Relaxed structures: BN on HgI2

In the stack, the two sheets are strained by up to about 3% to share a cell.

The stack (B32Hg9I18N32), relaxed in r2SCAN+rVV10:
91
Lattice="13.1567 0 0 4.5441 13.0895 0 0 0 21.1636" pbc="T T F"
I 2.193 0 7.005
I 6.578 0 7.006
I 10.964 0 7.005
I 2.246 4.364 7.006
I 6.631 4.363 7.006
I 11.016 4.363 7.005
I 6.684 8.726 7.006
I 11.07 8.726 7.005
I 15.455 8.726 7.006
Hg 0 0 8.794
Hg 4.384 0 8.793
Hg 8.772 0.001 8.793
Hg 4.439 4.364 8.794
Hg 8.822 4.363 8.793
Hg 13.209 4.363 8.794
Hg 4.491 8.726 8.794
Hg 8.879 8.728 8.794
Hg 13.262 8.725 8.794
I 4.411 2.181 10.593
I 8.797 2.181 10.592
I 13.183 2.183 10.593
I 4.466 6.545 10.593
I 8.851 6.544 10.592
I 13.237 6.545 10.591
I 4.517 10.909 10.592
I 8.903 10.907 10.592
I 13.289 10.908 10.591
B 0.31 0.172 14.164
B 6.888 0.172 14.16
N 4.062 0.713 14.163
N 10.64 0.713 14.161
B 2.65 0.99 14.16
B 9.229 0.991 14.164
N 6.402 1.531 14.164
N 12.98 1.531 14.17
B 4.99 1.808 14.164
B 11.568 1.808 14.162
N 2.163 2.35 14.164
N 8.741 2.35 14.174
B 7.329 2.626 14.163
B 13.908 2.626 14.164
N 4.503 3.168 14.167
N 11.081 3.168 14.162
B 3.09 3.444 14.162
B 9.669 3.444 14.164
N 6.843 3.986 14.16
N 13.421 3.986 14.161
B 5.431 4.262 14.163
B 12.008 4.262 14.161
N 2.604 4.804 14.161
N 9.183 4.804 14.161
B 7.77 5.081 14.161
B 14.349 5.081 14.163
N 4.944 5.622 14.167
N 11.522 5.622 14.164
B 3.532 5.899 14.163
B 10.111 5.899 14.162
N 7.284 6.44 14.166
N 13.862 6.44 14.172
B 5.872 6.716 14.162
B 12.45 6.716 14.165
N 3.045 7.258 14.165
N 9.624 7.258 14.168
B 8.211 7.535 14.164
B 14.79 7.534 14.163
N 5.385 8.076 14.161
N 11.963 8.076 14.162
B 3.972 8.353 14.163
B 10.551 8.353 14.162
N 7.725 8.894 14.16
N 14.303 8.894 14.159
B 6.312 9.171 14.161
B 12.89 9.171 14.163
N 3.486 9.712 14.165
N 10.064 9.712 14.164
B 8.652 9.989 14.164
B 15.23 9.989 14.161
N 5.826 10.53 14.167
N 12.404 10.53 14.17
B 4.414 10.807 14.165
B 10.992 10.807 14.162
N 8.165 11.349 14.17
N 14.744 11.349 14.166
B 6.753 11.625 14.162
B 13.332 11.625 14.165
N 10.505 12.167 14.162
N 17.084 12.167 14.165
B 9.093 12.443 14.164
B 15.671 12.443 14.161
N 6.267 12.985 14.159
N 12.845 12.985 14.161
